Relaxed structures: R-3c Ga2O3(10-11) on P213 OsSi(100)

2 cells of Ga2O3(10-11) on 2 of OsSi(100), with [1-210] along [010]; the film is strained by +0.9% and −4.8% in the plane and +2.1% along its normal. The learned potential PET-MAD placed the film on the substrate, for up to three pairs of terminations. DFT then relaxed up to 6 Å on each side of the interface, with the rest of the substrate held and the rest of the film rigid, and the same atoms of each slab alone.

The interface (36 Ga, 54 O, 40 Os and 40 Si atoms), relaxed in r2SCAN+rVV10:
170
Lattice="4.7442 0 0 0 9.4883 0 0 0 56" pbc="T T F"
Si 2.908 2.826 6.832
Si 2.908 7.57 6.832
Os 0.487 1.967 6.868
Os 0.487 6.711 6.868
Si 0.393 4.318 7.482
Si 0.393 9.062 7.482
Os 2.871 0.479 7.715
Os 2.871 5.223 7.715
Os 1.838 2.956 9.044
Os 1.838 7.7 9.044
Si 4.295 1.938 9.098
Si 4.295 6.682 9.098
Si 1.984 0.437 9.928
Si 1.984 5.181 9.928
Os 4.171 4.16 10.103
Os 4.171 8.905 10.103
Os 0.574 1.776 11.3
Os 0.574 6.52 11.3
Si 2.781 2.781 11.466
Si 2.781 7.525 11.466
Si 0.409 4.335 12.283
Si 0.409 9.079 12.283
Os 2.966 0.594 12.468
Os 2.966 5.338 12.468
Os 1.778 2.966 13.653
Os 1.778 7.71 13.653
Si 4.335 1.963 13.838
Si 4.335 6.707 13.838
Si 1.963 0.409 14.655
Si 1.963 5.153 14.655
Os 4.15 4.15 14.84
Os 4.15 8.894 14.84
Os 0.594 1.778 16.025
Os 0.594 6.522 16.025
Si 2.781 2.781 16.21
Si 2.781 7.525 16.21
Si 0.409 4.335 17.027
Si 0.409 9.079 17.027
Os 2.966 0.594 17.213
Os 2.966 5.338 17.213
Os 1.778 2.966 18.397
Os 1.778 7.71 18.397
Si 4.335 1.963 18.582
Si 4.335 6.707 18.582
Si 1.963 0.409 19.399
Si 1.963 5.153 19.399
Os 4.15 4.15 19.585
Os 4.15 8.894 19.585
Os 0.594 1.778 20.769
Os 0.594 6.522 20.769
Si 2.781 2.781 20.954
Si 2.781 7.525 20.954
Si 0.409 4.335 21.772
Si 0.409 9.079 21.772
Os 2.966 0.594 21.957
Os 2.966 5.338 21.957
Os 1.778 2.966 23.141
Os 1.778 7.71 23.141
Si 4.335 1.963 23.326
Si 4.335 6.707 23.326
Si 1.958 0.406 24.156
Si 1.953 5.15 24.154
Os 4.15 4.157 24.335
Os 4.165 8.896 24.299
Os 0.587 1.789 25.495
Os 0.576 6.521 25.499
Si 2.781 2.808 25.739
Si 2.782 7.52 25.671
Si 0.484 4.324 26.519
Si 0.418 9.088 26.533
Os 2.936 0.568 26.59
Os 2.936 5.316 26.697
Os 1.804 7.673 27.823
Os 1.804 2.788 27.928
Si 4.253 1.869 28.247
Si 4.374 6.707 28.202
Os 4.386 4.26 28.832
Si 1.832 0.498 28.886
Si 1.754 5.272 28.892
Os 4.04 8.989 28.953
O 2.851 5.056 30.173
O 0.897 0.136 30.319
Ga 2.687 8.415 30.935
Ga 0.286 3.532 31.046
O 1.632 6.969 31.525
O 3.98 2.06 31.573
Ga 0.664 0.927 32.041
Ga 3.039 5.769 31.951
O 4.637 4.875 32.333
O 2.316 0.116 32.424
O 1.451 2.733 32.608
O 3.849 7.436 32.697
Ga 3.067 1.907 33.198
Ga 0.738 6.698 33.169
O 2.134 5.287 33.58
O 4.533 0.512 33.655
Ga 0.711 3.963 33.958
Ga 3.113 8.655 33.975
O 3.807 3.19 34.413
O 1.452 7.92 34.45
O 4.709 5.742 34.84
O 2.334 1.033 34.856
Ga 0.702 0.219 35.304
Ga 3.05 4.978 35.269
O 1.616 3.635 35.663
O 3.992 8.36 35.685
Ga 3.059 2.278 36.093
Ga 0.678 6.997 36.087
O 4.725 1.523 36.508
O 2.353 6.267 36.508
O 3.799 4.056 36.943
O 1.427 8.8 36.943
Ga 0.722 3.296 37.359
Ga 3.094 8.04 37.359
O 2.156 1.937 37.774
O 4.528 6.682 37.774
Ga 0.722 0.579 38.188
Ga 3.094 5.323 38.188
O 1.427 4.563 38.605
O 3.799 9.307 38.605
O 4.727 2.35 39.039
O 2.355 7.095 39.039
Ga 3.06 1.593 39.457
Ga 0.688 6.337 39.457
O 1.626 0.233 39.87
O 3.998 4.978 39.87
Ga 0.687 3.619 40.285
Ga 3.059 8.363 40.285
O 2.353 2.858 40.703
O 4.725 7.602 40.703
O 3.799 0.646 41.138
O 1.427 5.39 41.138
Ga 3.094 4.631 41.554
Ga 0.722 9.375 41.554
O 4.528 3.272 41.969
O 2.156 8.016 41.969
Ga 3.094 1.914 42.383
Ga 0.722 6.658 42.383
O 1.427 1.153 42.8
O 3.799 5.898 42.8
O 2.355 3.685 43.233
O 4.727 8.429 43.233
Ga 0.688 2.927 43.652
Ga 3.06 7.671 43.652
O 4.012 1.566 44.015
O 1.64 6.311 44.015
Ga 0.678 0.205 44.487
Ga 3.05 4.95 44.487
O 4.71 4.212 44.897
O 2.338 8.956 44.897
O 1.411 1.988 45.346
O 3.783 6.732 45.346
Ga 3.089 1.235 45.625
Ga 0.717 5.979 45.625
O 2.075 4.633 46.164
O 4.447 9.377 46.164
Ga 0.712 3.274 46.674
Ga 3.084 8.018 46.674
O 3.852 2.395 46.865
O 1.48 7.139 46.865
O 2.196 0.206 47.596
O 4.568 4.95 47.596
Ga 2.784 4.669 47.972
Ga 0.412 9.413 47.972
O 1.815 3.07 48.315
O 4.187 7.815 48.315
Ga 3.024 1.699 48.454
Ga 0.652 6.443 48.454
O 4.488 1.047 49.23
O 2.116 5.792 49.23

The strained slab of R-3c Ga2O3(10-11) alone (36 Ga and 54 O atoms), relaxed in r2SCAN+rVV10:
90
Lattice="4.7442 0 0 0 9.4883 0 0 0 32" pbc="T T F"
O 2.136 4.223 6.65
O 4.508 8.967 6.651
Ga 0.67 3.579 7.425
Ga 3.042 8.323 7.426
O 4.207 2.204 7.554
O 1.835 6.947 7.554
Ga 0.431 0.605 7.903
Ga 2.803 5.348 7.903
O 2.214 0.322 8.286
O 4.587 5.067 8.286
O 1.498 2.881 9.007
O 3.87 7.625 9.008
Ga 3.106 2.008 9.199
Ga 0.734 6.752 9.2
O 4.473 0.646 9.712
O 2.1 5.39 9.712
Ga 0.736 4.048 10.246
Ga 3.107 8.792 10.246
O 3.804 3.288 10.524
O 1.432 8.033 10.524
O 2.356 1.068 10.973
O 4.728 5.812 10.973
Ga 0.697 0.331 11.392
Ga 3.069 5.075 11.392
O 1.658 3.715 11.856
O 4.03 8.459 11.856
Ga 3.077 2.347 12.209
Ga 0.705 7.091 12.209
O 0.001 1.603 12.641
O 2.373 6.347 12.641
O 3.818 4.135 13.075
O 1.446 8.879 13.075
Ga 0.741 3.376 13.492
Ga 3.113 8.12 13.492
O 2.176 2.017 13.906
O 4.548 6.761 13.906
Ga 0.742 0.658 14.321
Ga 3.114 5.403 14.321
O 1.446 4.642 14.738
O 3.818 9.386 14.738
O 0.002 2.43 15.171
O 2.374 7.174 15.171
Ga 3.079 1.672 15.59
Ga 0.707 6.416 15.59
O 1.646 0.313 16.003
O 4.018 5.057 16.003
Ga 0.706 3.698 16.418
Ga 3.079 8.442 16.418
O 2.373 2.937 16.836
O 0.001 7.681 16.836
O 3.818 0.726 17.27
O 1.446 5.47 17.27
Ga 3.113 4.71 17.686
Ga 0.741 9.454 17.686
O 4.548 3.351 18.101
O 2.176 8.096 18.101
Ga 3.114 1.993 18.515
Ga 0.742 6.737 18.515
O 1.446 1.233 18.933
O 3.818 5.977 18.933
O 2.374 3.764 19.366
O 0.002 8.509 19.366
Ga 0.707 3.006 19.785
Ga 3.079 7.751 19.785
O 4.032 1.646 20.148
O 1.66 6.39 20.148
Ga 0.698 0.285 20.619
Ga 3.07 5.029 20.619
O 4.73 4.291 21.029
O 2.358 9.036 21.029
O 1.43 2.067 21.479
O 3.802 6.811 21.479
Ga 3.109 1.314 21.758
Ga 0.737 6.058 21.758
O 2.095 4.713 22.296
O 4.467 9.457 22.296
Ga 0.731 3.353 22.807
Ga 3.103 8.097 22.807
O 3.872 2.474 22.997
O 1.5 7.218 22.997
O 2.215 0.285 23.728
O 4.587 5.03 23.728
Ga 0.431 0.004 24.104
Ga 2.803 4.748 24.104
O 1.835 3.15 24.447
O 4.207 7.894 24.447
Ga 3.043 1.778 24.586
Ga 0.671 6.522 24.586
O 4.507 1.127 25.362
O 2.135 5.871 25.362
